Relaxed structures from a DFT study of an O vacancy in a stack of amorphous SiO2 between W(110) electrodes with 1.8 more O per nm²

They can include metastable forms and reference structures, such as a clean host or a free molecule. Learned potentials proposed many of the starting structures, and made any amorphous part.

A periodic cell (O87Si42W80), relaxed in r2SCAN:
209
Lattice="10.3903 0 0 -0.9665 10.9352 0 -0.2517 0.1854 28.5245" pbc="T T T"
W 9.829 2.645 0.031
W 7.119 3.441 0.004
W 1.516 7.507 0.046
W 9.152 10.784 0.007
W 1.821 4.686 0.094
W 6.982 6.137 0.081
W 9.394 8.04 0.061
W 4.046 9.589 0.055
W 3.524 0.313 2.172
W 0.876 0.967 2.199
W 8.592 1.666 2.164
W 5.928 2.382 2.169
W 3.299 3.019 2.169
W 0.6 3.699 2.228
W 8.376 4.388 2.199
W 5.683 5.093 2.196
W 3.054 5.782 2.212
W 0.396 6.429 2.22
W 8.138 7.111 2.186
W 5.464 7.842 2.216
W 2.819 8.517 2.202
W 0.163 9.18 2.212
W 7.882 9.862 2.174
W 5.221 10.58 2.225
W 7.388 0.656 4.445
W 4.736 1.333 4.445
W 2.091 2.004 4.431
W 7.152 3.375 4.429
W 1.844 4.739 4.44
W 9.57 5.435 4.424
W 6.917 6.104 4.445
W 4.25 6.806 4.436
W 1.608 7.479 4.447
W 9.34 8.171 4.44
W 6.679 8.843 4.423
W 1.359 10.217 4.444
W 9.091 10.897 4.44
W 9.81 2.683 4.462
W 4.487 4.066 4.453
W 4.003 9.55 4.455
W 0.629 3.714 6.645
W 8.13 7.151 6.646
W 5.447 7.827 6.648
W 3.541 0.29 6.715
W 0.873 0.972 6.706
W 8.607 1.681 6.706
W 5.944 2.353 6.744
W 3.299 3.033 6.698
W 8.356 4.396 6.687
W 5.704 5.084 6.668
W 3.022 5.773 6.719
W 0.395 6.431 6.683
W 2.804 8.502 6.676
W 0.18 9.145 6.692
W 7.906 9.907 6.657
W 5.226 10.568 6.715
W 4.222 6.872 8.734
W 1.989 2.004 8.814
W 7.16 3.413 8.833
W 9.613 5.401 8.777
W 6.933 6.16 8.841
W 6.704 8.818 8.788
W 9.769 2.716 8.912
W 1.832 4.738 8.875
W 9.353 8.165 8.863
W 4.08 9.496 8.936
W 1.442 10.119 8.865
W 9.119 10.801 8.861
W 7.379 0.634 9.05
W 4.73 1.331 9.025
W 4.444 4.026 9.022
W 1.602 7.48 9.217
O 2.979 0.699 10.035
O 0.409 1.492 10.329
O 6.19 4.633 10.304
O 8.209 2.486 10.457
O 3.156 4.766 10.615
O 4.515 2.667 10.71
Si 7.58 7.806 10.934
Si 6.042 9.904 10.918
O 1.393 7.359 11.144
O 9.19 7.531 11.363
O 4.4 9.683 11.384
Si 6.906 5.571 11.507
Si 3.44 3.501 11.624
Si 0.742 1.89 11.905
O 2.089 2.735 11.997
Si 8.386 3.039 12.009
O 6.908 8.918 11.999
O 8.098 4.626 12.089
Si 0.193 7.554 12.212
O 9.908 2.78 12.448
O 5.804 5.863 12.648
O 0.875 0.602 12.824
O 0.194 9.009 12.874
Si 3.878 10.062 12.885
O 2.335 10.487 12.923
O 7.385 2.309 13.016
O 4.042 3.972 13.04
O 5.688 0.413 13.319
Si 0.816 10.361 13.431
O 0.301 6.524 13.498
Si 4.856 5.169 13.747
O 4.215 8.852 13.887
Si 6.822 1.234 14.07
O 3.889 6.276 14.376
O 8.003 0.254 14.595
O 5.718 4.578 14.949
Si 3.632 7.767 14.912
O 2.034 7.91 14.948
Si 0.709 6.98 15.019
O 0.693 10.396 15.04
O 6.142 1.989 15.328
O -0.4 7.98 15.628
Si 6.101 3.453 16.011
Si 8.529 0.114 16.121
O 0.979 5.82 16.102
Si -0.112 9.497 16.125
O 8.815 10.097 16.318
O 7.61 3.849 16.447
O 4.25 8.047 16.373
O 8.943 1.564 16.633
O -0.112 3.671 16.882
O 6.381 10.453 17.02
Si 8.826 3.056 17.157
O 5.032 3.411 17.223
Si 0.981 4.763 17.321
O 2.487 4.184 17.438
O 0.732 9.511 17.497
Si 4.225 7.866 17.977
O 5.097 0.299 18.068
Si 3.734 3.497 18.199
O 4.878 6.42 18.275
Si 5.531 10.47 18.36
O 2.701 8.058 18.53
O 3.257 2.032 18.69
O 8.445 3.041 18.711
O 5.181 8.936 18.731
O 0.517 5.306 18.786
Si 1.5 9.12 18.854
Si 4.065 0.752 19.239
O 4.208 4.301 19.532
O 2.096 10.464 19.548
O 7.238 0.291 19.596
O 6.77 4.997 19.6
Si 5.242 5.55 19.594
O 0.434 8.5 19.895
Si 7.842 3.83 19.972
Si 0.275 4.953 20.359
O 4.963 1.129 20.543
O 9.141 4.482 20.678
Si 6.565 1.169 20.801
O 1.373 3.837 20.835
O 7.095 2.701 20.855
O 4.964 6.491 20.864
O 0.487 6.271 21.25
Si 0.296 7.861 21.376
O 9.25 8.217 22.025
O 4.1 8.765 21.993
Si 5.106 7.485 22.121
O 6.949 0.501 22.219
Si 2.014 3.62 22.318
O 6.653 7.906 22.263
O 1.477 8.4 22.32
O 2.97 2.328 22.589
O 2.893 4.918 22.67
O 2.487 10.757 22.804
O 9.358 1.471 22.87
Si 2.776 9.174 22.851
Si 7.994 8.388 23.024
Si 8.147 0.464 23.294
O 0.735 3.446 23.311
O 4.649 6.692 23.441
O 7.79 9.928 23.437
Si 2.911 1.083 23.67
Si 0.112 2.068 23.869
Si 3.812 5.402 23.897
O 1.302 0.979 24.038
O 4.899 4.275 24.318
O 8.261 7.572 24.397
O 3.022 8.75 24.387
O 7.592 0.971 24.744
O 7.345 3.572 24.917
O 2.872 5.716 25.149
O 9.735 2.395 25.264
Si 6.067 4.426 25.418
Si 8.136 2.298 25.498
O 6.535 5.972 25.56
Si 7.89 6.846 25.782
Si 2.57 8.781 25.921
Si 3.715 0.77 26.002
O 1.806 10.23 26.166
O 9.096 5.93 26.348
O 1.584 7.539 26.317
Si 2.32 5.964 26.663
O 2.899 1.958 26.833
O 5.521 3.849 26.836
O 3.907 8.565 26.845
O 7.536 7.886 27.037
O 7.92 2.339 27.129
O 7.274 10.609 27.34
W 9.38 5.531 28.246
W 4.473 1.414 28.439
W 7.093 0.853 28.511
W 1.763 2.214 28.488
W 4.275 4.424 28.464
W 4.077 7.018 28.502
W 6.451 9.103 28.488
W 1.092 10.359 28.505

A periodic cell (O87Si42W80), relaxed in r2SCAN:
209
Lattice="10.3903 0 0 -0.9665 10.9352 0 -0.2517 0.1854 28.5245" pbc="T T T"
W 4.734 1.247 0.001
W 7.115 3.421 0.007
W 4.337 6.797 -0.001
W 1.516 7.52 0.039
W 9.114 10.75 0.037
W 9.79 2.659 0.059
W 1.833 4.653 0.094
W 6.978 6.12 0.082
W 9.408 8.027 0.068
W 4.044 9.549 0.065
W 3.518 0.306 2.177
W 0.882 0.958 2.194
W 8.588 1.662 2.182
W 5.941 2.371 2.208
W 3.302 3.028 2.212
W 0.607 3.698 2.238
W 8.37 4.383 2.211
W 5.686 5.074 2.204
W 3.053 5.768 2.21
W 0.398 6.415 2.217
W 8.132 7.099 2.189
W 5.466 7.821 2.223
W 2.804 8.516 2.188
W 0.169 9.167 2.204
W 7.879 9.852 2.173
W 5.217 10.561 2.234
W 2.086 1.994 4.442
W 7.147 3.366 4.443
W 9.566 5.428 4.428
W 4.241 6.797 4.436
W 1.605 7.467 4.445
W 9.335 8.164 4.439
W 6.675 8.832 4.436
W 1.354 10.209 4.441
W 9.089 10.887 4.441
W 7.386 0.642 4.458
W 4.734 1.319 4.46
W 9.808 2.675 4.466
W 4.483 4.058 4.465
W 1.839 4.731 4.452
W 6.912 6.095 4.452
W 3.999 9.538 4.457
W 3.537 0.281 6.722
W 0.871 0.965 6.713
W 8.605 1.673 6.712
W 3.295 3.026 6.706
W 0.626 3.706 6.653
W 8.353 4.389 6.694
W 5.701 5.078 6.677
W 3.019 5.766 6.726
W 0.391 6.425 6.685
W 8.128 7.145 6.653
W 5.442 7.82 6.654
W 2.799 8.495 6.68
W 0.178 9.137 6.693
W 7.904 9.901 6.665
W 5.221 10.56 6.723
W 5.94 2.346 6.752
W 4.216 6.866 8.74
W 1.988 1.998 8.824
W 7.157 3.407 8.842
W 9.609 5.394 8.783
W 6.697 8.814 8.793
W 9.765 2.711 8.917
W 1.828 4.732 8.881
W 6.93 6.159 8.851
W 9.349 8.155 8.863
W 4.075 9.489 8.943
W 1.434 10.112 8.869
W 9.112 10.792 8.866
W 4.725 1.327 9.032
W 4.437 4.015 9.03
W 7.375 0.629 9.056
W 1.593 7.47 9.221
O 2.976 0.687 10.042
O 0.41 1.491 10.332
O 6.185 4.624 10.309
O 8.209 2.483 10.465
O 3.155 4.76 10.622
O 4.514 2.66 10.722
Si 7.579 7.806 10.94
Si 6.031 9.902 10.923
O 1.384 7.34 11.146
O 9.181 7.533 11.389
O 4.387 9.685 11.384
Si 6.902 5.567 11.508
Si 3.442 3.498 11.635
Si 0.741 1.89 11.908
O 2.091 2.73 12.005
Si 8.389 3.042 12.015
O 6.895 8.914 12.002
O 8.097 4.628 12.093
Si 0.193 7.549 12.223
O 9.913 2.785 12.451
O 5.8 5.865 12.649
O 0.869 0.596 12.82
O 0.225 9.008 12.872
Si 3.879 10.066 12.892
O 7.392 2.314 13.027
O 4.043 3.973 13.05
O 2.344 10.519 12.958
O 5.721 0.398 13.315
Si 0.818 10.368 13.44
O 0.297 6.522 13.511
Si 4.861 5.169 13.755
O 4.211 8.844 13.881
Si 6.836 1.233 14.079
O 3.896 6.274 14.394
O 8.025 0.268 14.612
O 5.738 4.575 14.944
Si 3.628 7.769 14.915
O 2.03 7.914 14.946
Si 0.701 6.991 15.029
O 0.669 10.409 15.046
O 6.141 1.985 15.33
O -0.414 7.995 15.619
Si 6.092 3.448 16.015
Si 8.534 0.129 16.144
O 0.969 5.852 16.133
Si -0.123 9.504 16.135
O 4.238 8.067 16.375
O 8.805 10.096 16.36
O 7.589 3.836 16.49
O 8.965 1.575 16.655
O -0.13 3.709 16.894
O 6.364 10.49 17.028
Si 8.825 3.063 17.186
O 4.999 3.408 17.203
Si 0.965 4.79 17.349
O 2.47 4.21 17.45
O 0.738 9.503 17.494
Si 4.223 7.875 17.978
O 5.068 0.298 18.07
Si 3.714 3.505 18.194
O 4.875 6.424 18.255
Si 5.511 10.485 18.366
O 2.704 8.066 18.544
O 3.225 2.04 18.675
O 8.474 3.043 18.747
O 5.183 8.945 18.728
O 0.511 5.323 18.822
Si 1.496 9.123 18.859
Si 4.034 0.765 19.233
O 4.21 4.303 19.522
O 7.203 0.314 19.605
O 6.773 4.997 19.572
Si 5.247 5.551 19.571
O 2.073 10.474 19.555
O 0.424 8.5 19.892
Si 7.842 3.842 19.988
Si 0.265 4.978 20.398
O 4.924 1.165 20.534
O 9.123 4.518 20.708
Si 6.524 1.194 20.806
O 4.978 6.5 20.834
O 7.074 2.719 20.864
O 1.346 3.846 20.877
O 0.493 6.3 21.287
Si 0.313 7.897 21.391
O 4.145 8.767 21.985
Si 5.135 7.472 22.104
O 9.279 8.268 22.059
O 6.871 0.511 22.225
O 6.689 7.868 22.258
O 1.511 8.478 22.29
Si 1.987 3.594 22.356
O 2.941 2.303 22.624
O 2.871 4.89 22.711
O 9.259 1.494 22.862
Si 2.835 9.178 22.868
Si 8.001 8.406 23.035
O 2.594 10.766 22.973
Si 8.068 0.47 23.297
O 0.706 3.404 23.346
O 4.68 6.646 23.402
O 7.722 9.937 23.434
Si 2.849 1.082 23.743
Si 0.062 2.01 23.846
O 1.212 0.871 23.895
Si 3.846 5.37 23.892
O 4.941 4.245 24.3
O 8.28 7.614 24.422
O 3.107 8.606 24.352
O 7.52 0.966 24.755
O 7.394 3.578 24.931
O 2.956 5.689 25.183
O 9.725 2.299 25.276
Si 6.102 4.425 25.405
Si 8.126 2.268 25.507
O 6.552 5.979 25.525
Si 7.896 6.854 25.784
Si 2.715 8.688 25.891
Si 3.315 0.915 26.22
O 2.018 10.123 26.172
O 1.651 7.514 26.324
O 9.099 5.94 26.359
Si 2.298 5.922 26.651
O 1.723 1.143 26.777
O 5.565 3.882 26.834
O 4.014 8.459 26.857
O 7.91 2.312 27.141
O 7.512 7.863 27.06
O 7.251 10.591 27.345
W 9.38 5.525 28.255
W 1.071 10.416 28.403
W 7.071 0.838 28.509
W 1.758 2.19 28.485
W 4.252 4.344 28.467
W 6.425 9.085 28.496

A periodic cell (O87Si42W80), relaxed in r2SCAN:
209
Lattice="10.3903 0 0 -0.9665 10.9352 0 -0.2517 0.1854 28.5245" pbc="T T T"
W 9.815 2.629 0.04
W 7.129 3.396 0.001
W 9.155 10.757 0.02
W 1.861 4.657 0.068
W 6.974 6.105 0.073
W 1.524 7.495 0.062
W 9.409 8.018 0.073
W 4.063 9.537 0.064
W 3.518 0.305 2.177
W 0.89 0.938 2.197
W 8.604 1.642 2.161
W 5.951 2.354 2.195
W 3.313 3.012 2.203
W 0.636 3.659 2.2
W 8.384 4.363 2.197
W 5.701 5.065 2.196
W 3.065 5.755 2.203
W 0.409 6.397 2.219
W 8.144 7.082 2.183
W 5.47 7.807 2.209
W 2.82 8.503 2.209
W 0.17 9.154 2.223
W 7.884 9.832 2.174
W 5.232 10.554 2.236
W 7.399 0.629 4.449
W 2.099 1.98 4.436
W 7.162 3.351 4.432
W 1.851 4.714 4.443
W 9.583 5.406 4.416
W 6.922 6.079 4.443
W 4.257 6.782 4.433
W 1.617 7.451 4.447
W 9.348 8.146 4.438
W 6.689 8.82 4.426
W 1.366 10.194 4.449
W 9.1 10.876 4.436
W 4.747 1.307 4.456
W 9.82 2.66 4.455
W 4.494 4.043 4.453
W 4.011 9.527 4.457
W 0.638 3.692 6.645
W 8.139 7.13 6.646
W 5.454 7.806 6.648
W 3.55 0.268 6.717
W 0.88 0.953 6.706
W 8.618 1.66 6.704
W 5.951 2.334 6.743
W 3.307 3.013 6.699
W 8.365 4.374 6.685
W 5.713 5.065 6.669
W 3.032 5.75 6.718
W 0.401 6.41 6.679
W 2.812 8.48 6.677
W 0.187 9.124 6.691
W 7.916 9.884 6.659
W 5.234 10.548 6.72
W 4.229 6.857 8.735
W 1.998 1.984 8.816
W 7.169 3.395 8.836
W 9.621 5.38 8.775
W 6.942 6.144 8.84
W 6.707 8.803 8.788
W 9.775 2.695 8.91
W 1.839 4.72 8.873
W 9.358 8.142 8.864
W 4.086 9.476 8.94
W 1.445 10.101 8.863
W 9.122 10.781 8.864
W 7.385 0.615 9.044
W 4.736 1.318 9.026
W 4.453 4.004 9.023
W 1.604 7.46 9.209
O 2.988 0.677 10.035
O 0.418 1.484 10.331
O 6.2 4.619 10.304
O 8.223 2.488 10.463
O 3.167 4.754 10.609
O 4.523 2.654 10.716
Si 7.584 7.804 10.933
Si 6.042 9.901 10.919
O 1.399 7.337 11.138
O 9.199 7.542 11.353
O 4.401 9.679 11.388
Si 6.912 5.567 11.503
Si 3.451 3.495 11.627
Si 0.748 1.89 11.905
O 2.098 2.729 11.996
Si 8.398 3.049 12.012
O 6.911 8.915 11.998
O 8.114 4.637 12.085
Si 0.202 7.553 12.205
O 9.919 2.785 12.449
O 5.807 5.865 12.638
O 0.874 0.6 12.821
O 0.231 9.012 12.853
Si 3.886 10.072 12.89
O 2.35 10.522 12.933
O 7.388 2.334 13.021
O 4.049 3.976 13.041
O 5.721 0.411 13.308
Si 0.828 10.369 13.427
O 0.29 6.528 13.495
Si 4.861 5.178 13.744
O 4.205 8.864 13.899
Si 6.827 1.257 14.074
O 3.893 6.287 14.368
O 8.019 0.299 14.611
O 5.73 4.596 14.943
Si 3.622 7.772 14.917
O 2.023 7.905 14.948
Si 0.688 6.99 15.017
O 0.694 10.403 15.034
O 6.123 2.006 15.322
O -0.421 8.002 15.605
Si 6.086 3.468 16.013
Si 8.519 0.131 16.142
O 0.935 5.839 16.112
Si -0.121 9.511 16.117
O 8.814 10.123 16.32
O 4.229 8.05 16.382
O 7.59 3.85 16.473
O 8.909 1.566 16.707
O -0.128 3.677 16.888
O 6.363 10.437 17.01
Si 8.81 3.072 17.192
O 4.999 3.441 17.209
Si 0.946 4.786 17.335
O 2.461 4.232 17.451
O 0.723 9.514 17.485
O 5.075 0.324 18.038
Si 4.201 7.881 17.988
Si 3.708 3.527 18.194
O 4.863 6.441 18.291
Si 5.504 10.49 18.346
O 2.676 8.065 18.539
O 3.225 2.055 18.658
O 8.455 3.097 18.749
O 5.144 8.965 18.739
O 0.469 5.328 18.797
Si 1.482 9.139 18.85
Si 4.04 0.78 19.207
O 4.191 4.314 19.534
O 2.081 10.488 19.527
O 7.211 0.33 19.571
O 6.747 5.025 19.626
Si 5.217 5.568 19.611
O 0.407 8.539 19.893
Si 7.826 3.867 20.007
Si 0.245 4.997 20.38
O 4.934 1.174 20.507
O 9.111 4.536 20.724
Si 6.532 1.196 20.784
O 7.075 2.722 20.868
O 1.342 3.881 20.852
O 4.925 6.509 20.879
O 0.479 6.322 21.257
Si 0.287 7.913 21.381
O 9.244 8.263 22.04
O 4.106 8.791 22.027
Si 5.094 7.499 22.137
O 6.882 0.494 22.193
Si 1.973 3.643 22.337
O 6.651 7.888 22.271
O 1.477 8.471 22.303
O 2.946 2.366 22.585
O 2.843 4.945 22.71
O 9.258 1.499 22.841
O 2.545 10.816 22.823
Si 2.777 9.228 22.864
Si 7.98 8.408 23.031
Si 8.071 0.472 23.277
O 0.689 3.434 23.319
O 7.731 9.942 23.436
O 4.634 6.709 23.458
Si 2.855 1.113 23.661
O 1.219 0.904 23.839
Si 0.058 2.034 23.824
Si 3.79 5.427 23.914
O 4.87 4.298 24.349
O 8.266 7.601 24.409
O 2.966 8.8 24.408
O 7.505 0.966 24.729
O 7.336 3.574 24.917
O 9.693 2.326 25.238
O 2.863 5.781 25.167
Si 6.067 4.437 25.42
Si 8.099 2.273 25.482
O 6.544 5.983 25.557
Si 7.901 6.85 25.781
Si 2.524 8.839 25.94
Si 3.303 1.04 26.128
O 1.768 10.274 26.25
O 9.103 5.931 26.349
O 1.525 7.587 26.319
O 1.857 1.873 26.376
Si 2.183 5.989 26.621
O 3.864 8.562 26.849
O 5.554 3.876 26.851
O 7.903 2.295 27.121
O 7.544 7.871 27.053
O 7.285 10.58 27.346
W 9.391 5.508 28.245
W 1.796 2.161 28.262
W 7.075 0.812 28.494
W 4.468 1.405 28.508
W 4.252 4.331 28.485
W 4.073 6.981 28.509
W 6.45 9.074 28.487
W 1.102 10.366 28.499

A periodic cell (O87Si42W80), relaxed in r2SCAN:
209
Lattice="10.3903 0 0 -0.9665 10.9352 0 -0.2517 0.1854 28.5245" pbc="T T T"
W 9.818 2.631 0.038
W 7.131 3.398 -0.001
W 9.159 10.761 0.018
W 1.864 4.66 0.065
W 6.976 6.109 0.069
W 1.527 7.498 0.059
W 9.413 8.02 0.069
W 4.068 9.541 0.06
W 3.523 0.308 2.173
W 0.894 0.941 2.194
W 8.609 1.645 2.158
W 5.955 2.356 2.192
W 3.317 3.015 2.199
W 0.64 3.662 2.197
W 8.388 4.366 2.193
W 5.705 5.067 2.194
W 3.069 5.759 2.199
W 0.414 6.4 2.215
W 8.148 7.085 2.179
W 5.475 7.81 2.206
W 2.825 8.506 2.205
W 0.175 9.158 2.22
W 7.888 9.835 2.171
W 5.236 10.557 2.233
W 7.404 0.632 4.447
W 2.103 1.983 4.434
W 7.167 3.353 4.429
W 4.498 4.046 4.449
W 1.855 4.717 4.44
W 9.588 5.409 4.413
W 6.927 6.082 4.439
W 4.262 6.785 4.429
W 1.622 7.454 4.444
W 9.353 8.149 4.435
W 6.694 8.823 4.423
W 1.371 10.197 4.447
W 9.105 10.879 4.433
W 4.751 1.31 4.453
W 9.825 2.662 4.453
W 4.015 9.53 4.453
W 0.643 3.695 6.643
W 8.145 7.133 6.642
W 5.458 7.81 6.643
W 3.555 0.271 6.715
W 0.885 0.956 6.704
W 8.623 1.662 6.702
W 5.956 2.338 6.74
W 3.311 3.016 6.697
W 8.371 4.376 6.681
W 5.718 5.067 6.664
W 3.036 5.753 6.714
W 0.406 6.414 6.678
W 2.817 8.483 6.675
W 0.192 9.127 6.689
W 7.922 9.886 6.657
W 5.239 10.55 6.717
W 4.233 6.861 8.731
W 2.002 1.989 8.812
W 7.173 3.399 8.834
W 9.626 5.382 8.773
W 6.941 6.138 8.827
W 6.713 8.801 8.785
W 9.78 2.698 8.909
W 1.844 4.725 8.87
W 9.361 8.143 8.869
W 4.093 9.48 8.938
W 1.452 10.105 8.86
W 9.128 10.782 8.863
W 7.391 0.616 9.041
W 4.742 1.321 9.022
W 4.46 4.011 9.022
W 1.612 7.465 9.205
O 2.992 0.684 10.031
O 0.418 1.482 10.329
O 6.206 4.629 10.302
O 8.222 2.487 10.46
O 3.169 4.758 10.608
O 4.525 2.66 10.713
Si 7.581 7.793 10.931
Si 6.056 9.897 10.918
O 1.409 7.359 11.138
O 9.21 7.536 11.313
O 4.416 9.677 11.387
Si 6.912 5.572 11.51
Si 3.45 3.496 11.624
Si 0.745 1.891 11.903
O 2.096 2.731 11.988
Si 8.392 3.042 12.011
O 6.924 8.911 11.997
O 8.103 4.63 12.094
Si 0.199 7.558 12.192
O 9.916 2.785 12.447
O 5.792 5.867 12.631
O 0.875 0.607 12.826
O 0.181 9.015 12.851
Si 3.878 10.067 12.88
O 2.331 10.475 12.895
O 7.388 2.316 13.018
O 4.041 3.974 13.042
O 5.671 0.432 13.311
Si 0.816 10.358 13.417
O 0.283 6.53 13.48
Si 4.852 5.179 13.741
O 4.207 8.868 13.899
Si 6.805 1.249 14.07
O 3.886 6.287 14.367
O 7.975 0.263 14.602
O 5.729 4.601 14.936
Si 3.617 7.773 14.911
O 2.017 7.903 14.933
Si 0.683 6.987 15.004
O 0.707 10.392 15.025
O 6.124 2.012 15.323
O -0.423 7.998 15.601
Si 6.086 3.476 16.008
Si 8.51 0.125 16.125
O 0.928 5.83 16.094
Si -0.121 9.509 16.106
O 8.816 10.131 16.289
O 4.22 8.052 16.378
O 7.589 3.865 16.467
O 8.899 1.576 16.651
O -0.131 3.674 16.899
O 6.382 10.432 17.03
Si 8.802 3.069 17.178
O 4.999 3.447 17.203
Si 0.945 4.787 17.327
O 2.46 4.233 17.44
O 0.71 9.514 17.483
O 5.084 0.329 18.035
Si 4.193 7.88 17.983
Si 3.705 3.527 18.185
O 4.857 6.44 18.286
Si 5.506 10.487 18.353
O 2.667 8.062 18.531
O 3.223 2.054 18.643
O 8.431 3.062 18.733
O 5.134 8.962 18.739
O 0.477 5.34 18.788
Si 1.476 9.139 18.844
Si 4.04 0.782 19.198
O 4.185 4.312 19.527
O 2.083 10.488 19.514
O 7.205 0.318 19.587
O 6.744 5.014 19.607
Si 5.216 5.563 19.602
O 0.405 8.544 19.893
Si 7.82 3.853 19.989
Si 0.244 4.999 20.367
O 4.926 1.179 20.501
O 9.112 4.523 20.692
Si 6.522 1.195 20.788
O 1.345 3.889 20.844
O 7.071 2.72 20.867
O 4.929 6.497 20.875
O 0.462 6.323 21.252
Si 0.28 7.915 21.38
O 9.237 8.271 22.036
O 4.097 8.781 22.017
Si 5.091 7.493 22.13
O 6.864 0.499 22.203
Si 1.969 3.643 22.331
O 6.647 7.885 22.264
O 1.468 8.466 22.309
O 2.942 2.367 22.581
O 2.832 4.946 22.719
O 9.249 1.492 22.838
O 2.538 10.812 22.811
Si 2.772 9.223 22.859
Si 7.973 8.408 23.028
Si 8.059 0.471 23.28
O 0.679 3.429 23.303
O 7.714 9.939 23.437
O 4.634 6.707 23.453
Si 2.853 1.11 23.653
O 1.216 0.902 23.832
Si 0.053 2.03 23.816
Si 3.793 5.424 23.913
O 4.875 4.295 24.34
O 8.264 7.6 24.405
O 2.97 8.803 24.405
O 7.501 0.969 24.734
O 7.341 3.579 24.916
O 9.694 2.325 25.232
O 2.885 5.785 25.177
Si 6.068 4.437 25.417
Si 8.1 2.276 25.481
O 6.542 5.984 25.553
Si 7.899 6.851 25.778
Si 2.524 8.838 25.937
Si 3.308 1.039 26.122
O 1.769 10.274 26.245
O 9.102 5.931 26.346
O 1.524 7.587 26.314
O 1.863 1.874 26.372
Si 2.177 5.99 26.617
O 5.555 3.878 26.847
O 3.862 8.559 26.848
O 7.545 7.871 27.05
O 7.907 2.299 27.12
O 7.289 10.582 27.343
W 9.394 5.51 28.242
W 1.798 2.164 28.255
W 7.079 0.814 28.491
W 4.472 1.408 28.504
W 4.256 4.332 28.484
W 4.078 6.983 28.508
W 6.455 9.077 28.484
W 1.105 10.369 28.495
